Relaxed structures from a DFT study of an adatom of F on free-standing monolayer GaTe

They can include metastable forms and reference structures, such as a clean host or a free molecule. Learned potentials proposed many of the starting structures, and made any amorphous part.

A slab (FGa72Te72, charge +2, net moment 1 μB), relaxed in r2SCAN+rVV10:
145
Lattice="24.3866 0 0 -12.1933 21.1194 0 0 0 21" pbc="T T F"
Te 10.012 19.861 6.892
Te 8.042 16.317 6.994
Te 5.958 19.927 6.995
Te 20.336 2.457 7.137
Te 4.007 16.393 7.149
Te 12.296 16.384 7.136
Te 16.241 2.366 7.206
Te 18.286 5.889 7.247
Te 6.07 12.845 7.197
Te 10.169 12.883 7.206
Te 14.243 12.892 7.246
Te 1.966 19.955 7.198
Te 8.082 2.339 7.346
Te 12.162 2.344 7.269
Te -2.017 5.846 7.338
Te 6.065 5.83 7.348
Te 10.139 5.853 7.325
Te 14.224 5.873 7.276
Te -0.001 9.341 7.332
Te 4.04 9.329 7.285
Te -4.068 9.377 7.288
Te 8.11 9.361 7.272
Te 12.198 9.382 7.277
Te 16.26 9.388 7.255
Te -6.107 12.908 7.289
Te -2.052 12.894 7.338
Te 2.014 12.869 7.274
Te -4.104 16.448 7.335
Te -0.041 16.429 7.277
Te -8.14 16.45 7.338
Te -2.095 19.956 7.286
Te 4.019 2.321 7.437
Te 2.001 5.772 7.405
Te -6.194 19.967 7.405
Te -0.037 2.251 7.556
Te -10.264 19.962 7.555
Ga 20.19 0.01 8.14
Ga 10.104 17.48 8.139
Ga 6.082 17.592 8.3
Ga 8.105 14.054 8.411
Ga 11.841 20.917 8.45
Ga 4.03 21.113 8.413
Ga 14.214 3.513 8.5
Ga 18.28 3.528 8.467
Ga 12.193 7.039 8.527
Ga 20.309 7.032 8.548
Ga 16.263 7.051 8.525
Ga 6.073 10.535 8.521
Ga 10.149 10.555 8.499
Ga 14.238 10.559 8.525
Ga 18.279 10.553 8.538
Ga 0.005 14.081 8.517
Ga 4.071 14.07 8.457
Ga 12.195 14.068 8.465
Ga 16.243 14.073 8.546
Ga 2.029 17.611 8.457
Ga -0.033 21.114 8.521
Ga 8.096 -0.001 8.606
Ga 6.079 3.509 8.648
Ga 10.146 3.501 8.562
Ga 22.29 3.526 8.626
Ga -0.006 7.014 8.627
Ga 4.045 7.014 8.606
Ga 8.105 7.036 8.561
Ga -2.041 10.528 8.555
Ga 2.038 10.532 8.552
Ga -4.096 14.086 8.554
Ga 14.198 17.542 8.627
Ga -6.123 17.608 8.626
Ga -2.053 17.62 8.552
Ga 4.027 0.025 8.763
Ga 2.036 3.477 8.764
Ga 20.24 0.133 10.565
Ga 10.235 17.465 10.565
Ga 6.127 17.618 10.728
Ga 16.318 -0.002 10.843
Ga 8.156 14.134 10.842
Te 10.645 20.226 10.801
Ga 14.237 3.509 10.93
Ga 18.301 3.522 10.9
Ga 6.109 10.597 10.946
Ga 10.158 10.576 10.929
Ga 4.102 14.103 10.885
Ga 12.2 14.089 10.899
Ga 2.073 17.622 10.885
Ga 0.039 21.115 10.946
Ga 8.169 -0.001 11.031
Ga 10.174 3.506 10.993
Ga 12.205 7.046 10.963
Ga 16.27 7.045 10.953
Ga 20.312 7.043 10.973
Ga 4.082 7.077 11.031
Ga 8.124 7.057 10.993
Ga -2.033 10.54 10.991
Ga 2.056 10.561 10.983
Ga 14.237 10.569 10.952
Ga 18.282 10.555 10.966
Ga -4.082 14.087 10.991
Ga 0.027 14.094 10.958
Ga 16.255 14.07 10.972
Ga -2.019 17.621 10.983
Ga 6.113 3.529 11.079
Ga 22.338 3.532 11.059
Ga 0.005 7.034 11.052
Ga -6.101 17.609 11.052
Ga 14.228 17.58 11.06
Ga 4.111 0.037 11.186
Ga 2.088 3.543 11.187
Te 8.199 16.559 12.01
Te 6.246 19.941 12.012
Te 16.287 2.319 12.144
Te 10.151 12.947 12.143
Te 4.145 16.473 12.09
Te 20.305 2.243 12.159
Te 12.228 2.336 12.215
Te 18.29 5.838 12.212
Te 10.175 5.874 12.208
Te 14.241 5.855 12.19
Te -4.079 9.386 12.236
Te 8.136 9.423 12.211
Te 12.191 9.406 12.189
Te 16.254 9.385 12.231
Te -6.105 12.894 12.235
Te -2.017 12.915 12.183
Te 2.079 12.94 12.177
Te 14.201 12.922 12.212
Te 6.145 12.979 12.157
Te -4.039 16.426 12.25
Te 0.053 16.45 12.174
Te 12.094 16.464 12.158
Te 2.118 19.953 12.157
Te 8.166 2.347 12.293
Te -2.067 5.891 12.29
Te 2.066 5.94 12.343
Te 6.114 5.899 12.291
Te 0.012 9.409 12.253
Te 4.1 9.441 12.26
Te -8.125 16.384 12.289
Te -6.017 19.94 12.342
Te -1.968 19.951 12.259
Te 4.117 2.377 12.439
Ga 0.073 0.042 12.646
Te 0.002 2.642 12.586
Te -9.904 19.8 12.587
F 11.42 20.672 14.108

A slab (FGa72Te72, charge +1), relaxed in r2SCAN+rVV10:
145
Lattice="24.3866 0 0 -12.1933 21.1194 0 0 0 21" pbc="T T F"
Te 10.01 19.859 6.89
Te 8.041 16.315 6.985
Te 5.956 19.925 6.985
Te 20.334 2.456 7.122
Te 4.001 16.39 7.13
Te 12.294 16.381 7.122
Te 12.16 2.351 7.239
Te 16.235 2.369 7.186
Te 14.215 5.875 7.232
Te 18.283 5.893 7.233
Te 8.116 9.356 7.24
Te 12.195 9.374 7.232
Te 16.26 9.388 7.243
Te 6.065 12.845 7.187
Te 2.002 12.873 7.225
Te 10.169 12.876 7.187
Te 14.245 12.887 7.233
Te -0.044 16.417 7.225
Te 1.963 19.95 7.186
Te 8.089 2.344 7.318
Te 6.074 5.833 7.318
Te -2.017 5.853 7.317
Te 10.143 5.857 7.264
Te 4.036 9.334 7.27
Te -4.061 9.386 7.258
Te -0.005 9.353 7.289
Te -6.095 12.91 7.259
Te -2.048 12.898 7.261
Te -8.133 16.446 7.317
Te -4.096 16.438 7.289
Te -2.092 19.948 7.27
Te 4.024 2.323 7.411
Te 1.999 5.779 7.384
Te -6.189 19.961 7.384
Te -0.038 2.25 7.542
Te -10.264 19.961 7.543
Ga 20.185 0.012 8.13
Ga 10.103 17.474 8.13
Ga 6.07 17.584 8.284
Ga 18.273 3.531 8.446
Ga 8.105 14.045 8.394
Ga 4.047 14.061 8.438
Ga 12.194 14.06 8.446
Ga 2.007 17.595 8.437
Ga 11.843 20.917 8.442
Ga 4.022 21.116 8.394
Ga 12.157 0.004 8.497
Ga 10.15 3.52 8.537
Ga 14.205 3.526 8.479
Ga 8.123 7.03 8.537
Ga 12.185 7.035 8.507
Ga 16.245 7.045 8.502
Ga 20.308 7.047 8.523
Ga 2.025 10.548 8.528
Ga 6.082 10.526 8.497
Ga 10.156 10.539 8.479
Ga 14.223 10.546 8.502
Ga -2.036 10.555 8.532
Ga 18.287 10.558 8.514
Ga -4.07 14.079 8.533
Ga -0.009 14.075 8.499
Ga 16.257 14.064 8.523
Ga -2.047 17.599 8.528
Ga 8.103 0.004 8.578
Ga 6.088 3.515 8.619
Ga 22.288 3.535 8.603
Ga -0.007 7.038 8.599
Ga 4.054 7.016 8.578
Ga 14.206 17.535 8.604
Ga -6.101 17.594 8.599
Ga 4.036 0.027 8.735
Ga 2.041 3.482 8.735
Ga 20.236 0.134 10.555
Ga 10.234 17.458 10.555
Ga 6.116 17.611 10.712
Ga 16.309 0.002 10.824
Ga 8.156 14.124 10.824
Te 10.638 20.221 10.793
Ga 12.227 0.005 10.922
Ga 14.228 3.522 10.905
Ga 18.293 3.525 10.878
Ga 12.197 7.042 10.934
Ga 16.252 7.04 10.928
Ga -4.075 7.06 10.948
Ga -6.096 10.56 10.941
Ga 6.118 10.587 10.922
Ga 10.164 10.561 10.905
Ga 14.223 10.555 10.928
Ga -8.117 14.06 10.948
Ga 0.013 14.087 10.925
Ga 4.078 14.093 10.863
Ga 12.2 14.079 10.878
Ga 2.051 17.605 10.863
Ga 8.175 0.005 11.002
Ga 6.124 3.536 11.048
Ga 10.178 3.526 10.964
Ga 22.335 3.543 11.035
Ga 0.005 7.059 11.023
Ga 4.092 7.078 11.002
Ga 8.143 7.052 10.964
Ga -2.028 10.567 10.959
Ga 2.043 10.576 10.954
Ga -4.057 14.08 10.96
Ga -6.078 17.595 11.023
Ga -2.013 17.601 10.954
Ga 14.236 17.571 11.035
Ga 4.122 0.039 11.157
Ga 2.095 3.55 11.157
Te 8.194 16.553 11.991
Te 6.239 19.939 11.991
Te 16.279 2.324 12.122
Te 20.304 2.251 12.136
Te 10.152 12.937 12.122
Te 6.137 12.974 12.125
Te 4.135 16.467 12.07
Te 12.101 16.458 12.136
Te 2.111 19.947 12.125
Te 12.224 2.343 12.195
Te 18.288 5.845 12.18
Te 10.178 5.877 12.217
Te 14.231 5.858 12.187
Te -4.07 9.396 12.215
Te 0.008 9.421 12.242
Te 4.094 9.444 12.222
Te 8.141 9.415 12.195
Te 12.188 9.396 12.187
Te 16.255 9.385 12.196
Te -6.091 12.897 12.215
Te -2.013 12.918 12.207
Te 2.066 12.942 12.176
Te 14.206 12.916 12.18
Te -4.03 16.416 12.243
Te 0.048 16.438 12.176
Te -1.968 19.943 12.222
Te 8.172 2.352 12.266
Te -2.065 5.901 12.26
Te 2.065 5.946 12.307
Te 6.123 5.902 12.266
Te -8.115 16.381 12.26
Te -6.011 19.935 12.307
Te 4.123 2.38 12.406
Ga 0.079 0.046 12.619
Te 0.005 2.644 12.55
Te -9.9 19.801 12.551
F 11.458 20.694 14.11

A slab (FGa72Te72, net moment 1 μB), relaxed in r2SCAN+rVV10:
145
Lattice="24.3866 0 0 -12.1933 21.1194 0 0 0 21" pbc="T T F"
Te 12.194 2.349 6.932
Te 8.128 2.351 6.939
Te 16.261 2.352 6.939
Te 6.099 5.865 6.94
Te 10.163 5.869 6.932
Te 14.226 5.869 6.932
Te 18.29 5.865 6.94
Te -4.063 9.39 6.929
Te 0.001 9.385 6.939
Te 4.065 9.39 6.929
Te 8.13 9.388 6.932
Te 12.194 9.387 6.932
Te 16.258 9.387 6.933
Te -6.094 12.907 6.928
Te -2.031 12.908 6.935
Te 2.033 12.907 6.935
Te 6.096 12.907 6.928
Te 10.166 12.908 6.938
Te 14.223 12.908 6.938
Te -8.131 16.428 6.95
Te -4.066 16.429 6.937
Te 0.001 16.427 6.934
Te 4.068 16.429 6.936
Te -2.03 19.946 6.928
Te 2.032 19.947 6.928
Te 0.001 2.339 7.045
Te 4.064 2.347 6.952
Te 20.324 2.347 6.952
Te -2.033 5.866 6.952
Te 2.035 5.866 6.952
Te 8.133 16.428 6.95
Te 12.194 16.429 6.951
Te -10.17 19.954 7.044
Te -6.097 19.95 6.95
Te 6.099 19.95 6.95
Te 10.172 19.954 7.043
Ga 4.083 0.01 8.227
Ga 8.139 0.003 8.194
Ga 12.194 0.001 8.188
Ga 16.249 0.004 8.194
Ga 20.305 0.01 8.226
Ga 2.051 3.533 8.227
Ga 6.098 3.522 8.206
Ga 10.164 3.523 8.193
Ga 14.225 3.524 8.193
Ga 18.29 3.522 8.206
Ga 22.338 3.533 8.227
Ga -4.07 7.05 8.196
Ga 0.001 7.043 8.207
Ga 4.072 7.049 8.196
Ga 8.133 7.042 8.193
Ga 12.194 7.041 8.192
Ga 16.256 7.042 8.194
Ga -6.096 10.562 8.19
Ga -2.033 10.561 8.195
Ga 2.035 10.561 8.195
Ga 6.098 10.562 8.19
Ga 10.163 10.559 8.193
Ga 14.226 10.559 8.193
Ga -8.125 14.072 8.194
Ga -4.064 14.08 8.194
Ga 0.001 14.081 8.194
Ga 4.067 14.08 8.193
Ga 8.127 14.072 8.194
Ga 12.194 14.08 8.205
Ga -6.094 17.6 8.205
Ga -2.031 17.602 8.193
Ga 2.033 17.602 8.193
Ga 6.096 17.6 8.204
Ga 10.161 17.581 8.225
Ga 14.228 17.582 8.225
Ga 0 0.003 8.402
Ga 4.097 0.031 10.65
Ga 8.149 0.002 10.618
Ga 12.194 0.001 10.615
Ga 16.239 0.003 10.618
Ga 20.292 0.031 10.649
Ga 6.104 3.525 10.634
Ga 10.166 3.525 10.619
Ga 14.223 3.525 10.619
Ga 18.285 3.525 10.634
Ga 22.312 3.533 10.65
Ga 0.001 7.044 10.632
Ga 8.134 7.042 10.619
Ga 12.194 7.042 10.618
Ga 16.254 7.043 10.62
Ga -4.074 7.058 10.621
Ga 4.076 7.058 10.62
Ga -6.095 10.562 10.616
Ga -2.032 10.562 10.621
Ga 2.034 10.562 10.621
Ga 6.098 10.562 10.616
Ga 10.163 10.557 10.619
Ga 14.225 10.557 10.619
Ga -8.119 14.064 10.619
Ga -4.063 14.079 10.62
Ga 0.001 14.081 10.619
Ga 4.065 14.079 10.62
Ga 8.122 14.064 10.618
Ga 12.194 14.074 10.633
Ga -6.092 17.599 10.63
Ga -2.03 17.601 10.619
Ga 2.032 17.601 10.619
Ga 6.094 17.599 10.63
Ga 10.172 17.56 10.648
Ga 14.216 17.56 10.648
Ga 2.077 3.534 10.65
Te 8.14 2.349 11.882
Te 12.194 2.347 11.876
Te 16.249 2.349 11.882
Te 4.084 2.358 11.93
Te 20.304 2.358 11.93
Te -2.05 5.896 11.888
Te 2.053 5.897 11.889
Te 6.103 5.876 11.883
Te 10.165 5.869 11.88
Te 14.224 5.869 11.88
Te 18.285 5.876 11.883
Te -4.068 9.397 11.882
Te 0.001 9.394 11.883
Te 4.07 9.398 11.882
Te 8.129 9.388 11.877
Te 12.194 9.385 11.88
Te 16.259 9.388 11.877
Te -6.09 12.9 11.881
Te -2.03 12.909 11.878
Te 2.032 12.909 11.878
Te 6.093 12.9 11.881
Te 10.158 12.9 11.882
Te 14.231 12.9 11.882
Te -8.113 16.398 11.886
Te -4.058 16.424 11.882
Te 0.001 16.427 11.878
Te 4.06 16.424 11.882
Te 8.115 16.398 11.885
Te 12.194 16.407 11.928
Te -6.061 19.949 11.887
Te -2.021 19.947 11.881
Te 2.023 19.947 11.88
Te 6.063 19.949 11.886
Te 0.001 2.599 12.03
Te -9.944 19.823 12.031
Te 9.946 19.823 12.03
Ga 0.001 0.003 12.286
F 0.003 0.001 14.072

A slab (FGa72Te72, net moment 1 μB), relaxed in r2SCAN+rVV10:
145
Lattice="24.3866 0 0 -12.1933 21.1194 0 0 0 21" pbc="T T F"
Te 0.005 2.347 7.306
Te 4.066 2.348 7.3
Te 8.13 2.347 7.299
Te 12.194 2.347 7.302
Te 16.258 2.347 7.302
Te 20.327 2.359 7.312
Te -2.029 5.869 7.304
Te 2.034 5.867 7.304
Te 6.098 5.868 7.301
Te 10.162 5.867 7.301
Te 14.226 5.868 7.302
Te 18.291 5.869 7.301
Te -4.063 9.387 7.304
Te 0.002 9.387 7.304
Te 4.065 9.387 7.303
Te 8.129 9.387 7.302
Te 12.194 9.387 7.3
Te 16.259 9.387 7.302
Te -6.096 12.909 7.304
Te -2.032 12.907 7.304
Te 2.033 12.906 7.304
Te 6.098 12.906 7.304
Te 10.162 12.905 7.301
Te 14.229 12.906 7.3
Te -8.135 16.431 7.316
Te -4.065 16.426 7.304
Te 0.001 16.426 7.304
Te 4.066 16.424 7.305
Te 8.134 16.424 7.31
Te 12.2 16.425 7.311
Te -10.155 19.942 7.307
Te -6.092 19.945 7.297
Te -2.03 19.946 7.302
Te 2.032 19.945 7.301
Te 6.09 19.937 7.313
Te 10.182 19.936 7.314
Ga 8.145 21.112 8.524
Ga 0.018 0.005 8.57
Ga 4.075 0.002 8.562
Ga 8.129 0.001 8.56
Ga 12.193 0.001 8.561
Ga 16.251 0.003 8.564
Ga -2.019 3.527 8.568
Ga 2.039 3.522 8.566
Ga 6.098 3.521 8.56
Ga 10.16 3.521 8.56
Ga 14.223 3.522 8.561
Ga 18.284 3.526 8.564
Ga -4.063 7.041 8.564
Ga 0.004 7.042 8.564
Ga 4.067 7.041 8.562
Ga 8.129 7.04 8.561
Ga 12.193 7.041 8.56
Ga 16.257 7.042 8.561
Ga -6.096 10.562 8.562
Ga -2.031 10.561 8.563
Ga 2.034 10.56 8.564
Ga 6.098 10.559 8.563
Ga 10.162 10.559 8.561
Ga 14.226 10.561 8.56
Ga -8.129 14.08 8.566
Ga -4.064 14.08 8.564
Ga 0.001 14.079 8.563
Ga 4.066 14.077 8.565
Ga 8.131 14.074 8.566
Ga 12.196 14.073 8.565
Ga -10.164 17.603 8.588
Ga -6.096 17.602 8.565
Ga -2.033 17.6 8.562
Ga 2.033 17.599 8.564
Ga 6.098 17.587 8.569
Ga 10.167 17.587 8.575
Ga 0.049 0.008 11
Ga 8.127 0 10.986
Ga 12.19 0.001 10.987
Ga 16.243 0.005 10.989
Ga 20.276 0.027 10.97
Ga -2.025 3.521 10.993
Ga 2.038 3.521 10.992
Ga 6.095 3.519 10.986
Ga 10.159 3.521 10.986
Ga 14.221 3.523 10.988
Ga 18.278 3.531 10.989
Ga -4.064 7.041 10.99
Ga 0.003 7.04 10.991
Ga 4.067 7.041 10.988
Ga 8.129 7.04 10.987
Ga 12.192 7.042 10.986
Ga 16.256 7.044 10.988
Ga -6.097 10.562 10.989
Ga -2.031 10.561 10.989
Ga 2.034 10.56 10.99
Ga 6.098 10.558 10.989
Ga 10.162 10.562 10.987
Ga 14.225 10.563 10.986
Ga -8.13 14.081 10.992
Ga -4.065 14.081 10.99
Ga 0 14.079 10.989
Ga 4.066 14.078 10.991
Ga 8.13 14.074 10.993
Ga 12.198 14.096 10.989
Ga -6.097 17.603 10.991
Ga -2.034 17.599 10.988
Ga 2.032 17.599 10.99
Ga 6.099 17.594 10.994
Ga 10.179 17.556 11.005
Ga 14.214 17.608 11.017
Ga -8.142 21.106 10.986
Te 4.068 2.341 12.242
Te 8.129 2.347 12.245
Te 12.191 2.348 12.246
Te 16.253 2.35 12.249
Te 20.316 2.354 12.242
Te 2.035 5.868 12.249
Te 6.098 5.865 12.246
Te 10.161 5.867 12.246
Te 14.224 5.869 12.246
Te -4.064 9.388 12.247
Te 0.001 9.387 12.249
Te 4.066 9.386 12.248
Te 8.13 9.386 12.246
Te 12.194 9.387 12.246
Te 16.257 9.389 12.246
Te -6.096 12.907 12.249
Te -2.032 12.907 12.249
Te 2.033 12.906 12.249
Te 10.166 12.906 12.245
Te 14.224 12.905 12.247
Te -4.064 16.427 12.249
Te -0.001 16.426 12.247
Te -6.096 19.949 12.246
Te -2.034 19.947 12.246
Te 6.088 19.949 12.243
Te 10.23 19.909 12.249
Te 0.005 2.352 12.257
Te -2.032 5.868 12.25
Te 18.288 5.873 12.251
Te 6.097 12.903 12.25
Te -8.127 16.427 12.251
Te 4.064 16.426 12.251
Te 8.126 16.42 12.258
Te 12.2 16.411 12.285
Te 2.026 19.946 12.251
Te -10.145 19.95 12.284
F 11.536 19.177 13.703

A slab (FGa72Te72, net moment 1 μB), relaxed in r2SCAN+rVV10:
145
Lattice="24.3866 0 0 -12.1933 21.1194 0 0 0 21" pbc="T T F"
Te 8.076 16.367 6.82
Te 6.019 19.931 6.82
Te 16.25 2.352 6.942
Te 20.332 2.401 6.902
Te 2.016 12.89 6.949
Te 6.08 12.875 6.935
Te 10.162 12.897 6.941
Te -0.023 16.421 6.949
Te 4.032 16.408 6.915
Te 12.245 16.407 6.902
Te 1.997 19.948 6.936
Te 10.11 19.917 6.865
Te -0.012 2.321 7.041
Te 8.108 2.346 6.988
Te 12.177 2.347 6.957
Te 2.023 5.83 7.027
Te 6.086 5.849 6.988
Te -2.033 5.856 7.006
Te 10.151 5.861 6.967
Te 14.218 5.868 6.953
Te 18.282 5.877 6.95
Te -4.066 9.388 6.959
Te -0.005 9.372 6.973
Te 4.051 9.367 6.965
Te 8.12 9.372 6.957
Te 12.191 9.379 6.953
Te 16.256 9.386 6.958
Te -6.096 12.905 6.959
Te -2.041 12.901 6.966
Te 14.231 12.894 6.951
Te -8.139 16.432 7.007
Te -4.08 16.43 6.975
Te -10.192 19.95 7.044
Te -2.057 19.945 6.965
Te -6.133 19.957 7.027
Te 4.038 2.332 7.05
Ga 20.245 -0.001 8.037
Ga 10.121 17.533 8.037
Ga 6.091 17.597 8.112
Ga 8.121 0.001 8.246
Ga 12.173 0 8.215
Ga 10.151 3.518 8.23
Ga 14.216 3.52 8.206
Ga 18.292 3.523 8.191
Ga 4.061 7.033 8.246
Ga 8.122 7.033 8.23
Ga 12.187 7.036 8.217
Ga 16.25 7.04 8.215
Ga 20.31 7.046 8.222
Ga 6.086 10.542 8.214
Ga -6.098 10.559 8.219
Ga -2.036 10.555 8.227
Ga 2.026 10.551 8.226
Ga 10.156 10.552 8.206
Ga 14.222 10.554 8.215
Ga -4.071 14.079 8.228
Ga -0.006 14.077 8.214
Ga 4.054 14.067 8.188
Ga 8.111 14.073 8.169
Ga 12.197 14.08 8.191
Ga 16.257 14.067 8.222
Ga -2.043 17.599 8.226
Ga 2.016 17.597 8.188
Ga 4.049 21.108 8.17
Ga 1.995 3.49 8.305
Ga 6.086 3.514 8.267
Ga 22.361 3.502 8.254
Ga -0.004 7.038 8.255
Ga -6.101 17.597 8.256
Ga 14.213 17.614 8.255
Ga -8.173 21.103 8.306
Ga 12.066 21.049 8.411
Ga 20.208 0.096 10.466
Ga 10.186 17.452 10.466
Ga 6.109 17.607 10.543
Ga 12.202 0 10.64
Ga 14.223 3.519 10.632
Ga 18.289 3.53 10.621
Ga 12.192 7.039 10.644
Ga 16.251 7.039 10.64
Ga 20.308 7.053 10.645
Ga -6.097 10.559 10.645
Ga 6.1 10.568 10.64
Ga 10.159 10.559 10.631
Ga 14.222 10.555 10.64
Ga 0.002 14.081 10.64
Ga 4.067 14.081 10.613
Ga 8.131 14.102 10.6
Ga 12.201 14.074 10.621
Ga 16.262 14.061 10.646
Ga 2.034 17.601 10.613
Ga 4.085 21.11 10.6
Ga 4.069 0.019 10.735
Ga 8.154 0.003 10.67
Ga 2.05 3.513 10.735
Ga 6.108 3.527 10.693
Ga 10.164 3.521 10.657
Ga 22.347 3.503 10.69
Ga 0 7.046 10.678
Ga 8.131 7.042 10.657
Ga 4.079 7.06 10.669
Ga -2.033 10.559 10.654
Ga 2.033 10.563 10.653
Ga -4.065 14.079 10.654
Ga -6.092 17.597 10.679
Ga -2.029 17.599 10.654
Ga 14.207 17.601 10.691
Te 10.4 20.083 10.947
Te 4.093 16.443 11.841
Te 8.14 16.472 11.838
Te 6.143 19.933 11.839
Te 8.146 2.348 11.937
Te 12.203 2.344 11.903
Te 16.265 2.334 11.868
Te 20.301 2.316 11.897
Te -2.058 5.88 11.913
Te 2.052 5.9 11.936
Te 6.106 5.881 11.937
Te 10.166 5.87 11.912
Te 14.225 5.861 11.9
Te 18.282 5.862 11.9
Te -4.07 9.392 11.914
Te 0 9.399 11.925
Te 4.074 9.411 11.919
Te 8.131 9.397 11.903
Te 12.188 9.388 11.9
Te 16.255 9.385 11.901
Te -6.095 12.899 11.914
Te -2.027 12.909 11.906
Te 2.042 12.919 11.896
Te 6.109 12.93 11.875
Te 10.153 12.919 11.868
Te 14.218 12.902 11.9
Te -8.13 16.397 11.915
Te -4.054 16.42 11.925
Te 0.016 16.429 11.896
Te 12.155 16.423 11.897
Te -6.057 19.946 11.938
Te -2.006 19.942 11.919
Te 2.059 19.945 11.875
Te 4.088 2.36 11.992
Te 0.002 2.62 12.204
Te -9.923 19.812 12.203
Ga 0.028 0.016 12.474
F 11.822 20.905 14.18

A slab (FGa72Te72, net moment 1 μB), relaxed in HSE06:
145
Lattice="24.5458 0 0 -12.2729 21.2573 0 0 0 21" pbc="T T F"
Te 0 2.379 6.942
Te 4.089 2.362 6.915
Te 8.181 2.365 6.896
Te 12.274 2.362 6.894
Te 16.366 2.364 6.9
Te 20.457 2.361 6.919
Te -2.049 5.902 6.918
Te 2.048 5.903 6.916
Te 6.138 5.903 6.897
Te 10.229 5.905 6.892
Te 14.319 5.905 6.894
Te 18.408 5.902 6.9
Te -4.091 9.449 6.891
Te 0 9.445 6.897
Te 8.182 9.447 6.893
Te 12.273 9.446 6.892
Te 16.364 9.447 6.894
Te 4.09 9.45 6.89
Te -6.134 12.989 6.889
Te -2.045 12.99 6.894
Te 2.045 12.991 6.895
Te 6.134 12.99 6.89
Te 10.23 12.99 6.897
Te 14.315 12.989 6.896
Te -8.185 16.531 6.913
Te -4.092 16.534 6.894
Te 0.001 16.534 6.894
Te 4.093 16.535 6.897
Te 8.186 16.532 6.917
Te 12.272 16.535 6.916
Te -10.212 20.068 6.94
Te -6.136 20.081 6.913
Te -2.043 20.076 6.889
Te 2.045 20.076 6.891
Te 6.138 20.081 6.918
Te 10.213 20.068 6.943
Ga 8.193 0.004 8.148
Ga 12.273 0 8.145
Ga 10.229 3.545 8.146
Ga 14.318 3.545 8.148
Ga 4.099 7.094 8.149
Ga 8.185 7.086 8.146
Ga 12.273 7.085 8.146
Ga 16.362 7.086 8.148
Ga -6.136 10.629 8.145
Ga -2.046 10.628 8.148
Ga 2.046 10.629 8.147
Ga 6.136 10.629 8.144
Ga 10.229 10.626 8.146
Ga 14.318 10.626 8.146
Ga -4.092 14.171 8.146
Ga 0 14.172 8.146
Ga 4.091 14.171 8.147
Ga 8.179 14.16 8.15
Ga 16.367 14.16 8.148
Ga -2.045 17.716 8.146
Ga 2.046 17.715 8.148
Ga 0.001 0 8.228
Ga 4.098 0.003 8.172
Ga 16.354 0.003 8.152
Ga 20.449 0.003 8.177
Ga 2.052 3.548 8.175
Ga 6.14 3.545 8.156
Ga 18.407 3.545 8.16
Ga 22.495 3.547 8.177
Ga 0 7.09 8.16
Ga 20.447 7.094 8.152
Ga 12.273 14.167 8.156
Ga -6.133 17.713 8.156
Ga 6.133 17.712 8.16
Ga 10.227 17.707 8.175
Ga 14.32 17.706 8.172
Ga 4.107 0.024 10.624
Ga 8.199 0.002 10.598
Ga 12.273 -0.001 10.597
Ga 16.348 0.001 10.603
Ga 20.44 0.024 10.629
Ga 2.075 3.544 10.627
Ga 6.146 3.548 10.609
Ga 10.23 3.545 10.599
Ga 14.316 3.545 10.601
Ga 18.4 3.548 10.613
Ga 22.472 3.544 10.629
Ga -4.1 7.1 10.602
Ga 0 7.09 10.611
Ga 4.101 7.1 10.6
Ga 8.186 7.087 10.598
Ga 12.273 7.085 10.598
Ga 16.36 7.087 10.601
Ga -6.135 10.629 10.597
Ga -2.046 10.63 10.601
Ga 2.046 10.63 10.6
Ga 6.135 10.629 10.596
Ga 10.228 10.624 10.598
Ga 14.318 10.625 10.599
Ga -8.175 14.156 10.598
Ga -4.091 14.171 10.599
Ga 0 14.172 10.598
Ga 4.09 14.171 10.6
Ga 8.175 14.156 10.6
Ga 12.273 14.16 10.609
Ga -6.133 17.713 10.607
Ga -2.045 17.715 10.599
Ga 2.045 17.715 10.601
Ga 6.134 17.712 10.611
Ga 10.242 17.688 10.627
Ga 14.305 17.687 10.624
Te 8.181 9.448 11.849
Te 4.109 2.371 11.888
Te 8.19 2.362 11.855
Te 12.272 2.361 11.85
Te 16.355 2.363 11.859
Te 20.438 2.372 11.892
Te -2.061 5.926 11.856
Te 2.062 5.926 11.855
Te 6.142 5.912 11.855
Te 10.229 5.906 11.852
Te 14.316 5.906 11.853
Te 18.404 5.912 11.859
Te 12.273 9.445 11.852
Te 16.365 9.449 11.85
Te -4.094 9.456 11.856
Te 0 9.454 11.857
Te 4.094 9.456 11.854
Te -6.131 12.985 11.854
Te -2.045 12.992 11.85
Te 2.044 12.992 11.85
Te 6.131 12.984 11.855
Te 10.224 12.982 11.855
Te 14.322 12.983 11.855
Te -8.172 16.509 11.851
Te -4.087 16.531 11.854
Te -0.001 16.533 11.85
Te 4.086 16.531 11.857
Te 8.173 16.508 11.855
Te 12.274 16.512 11.888
Te -6.11 20.08 11.852
Te -2.038 20.075 11.854
Te 2.037 20.075 11.856
Te 6.112 20.079 11.857
Te 0.001 2.609 12.031
Te -10.011 19.951 12.026
Te 10.016 19.952 12.031
Ga 0.003 0 12.328
F -12.264 21.253 14.111
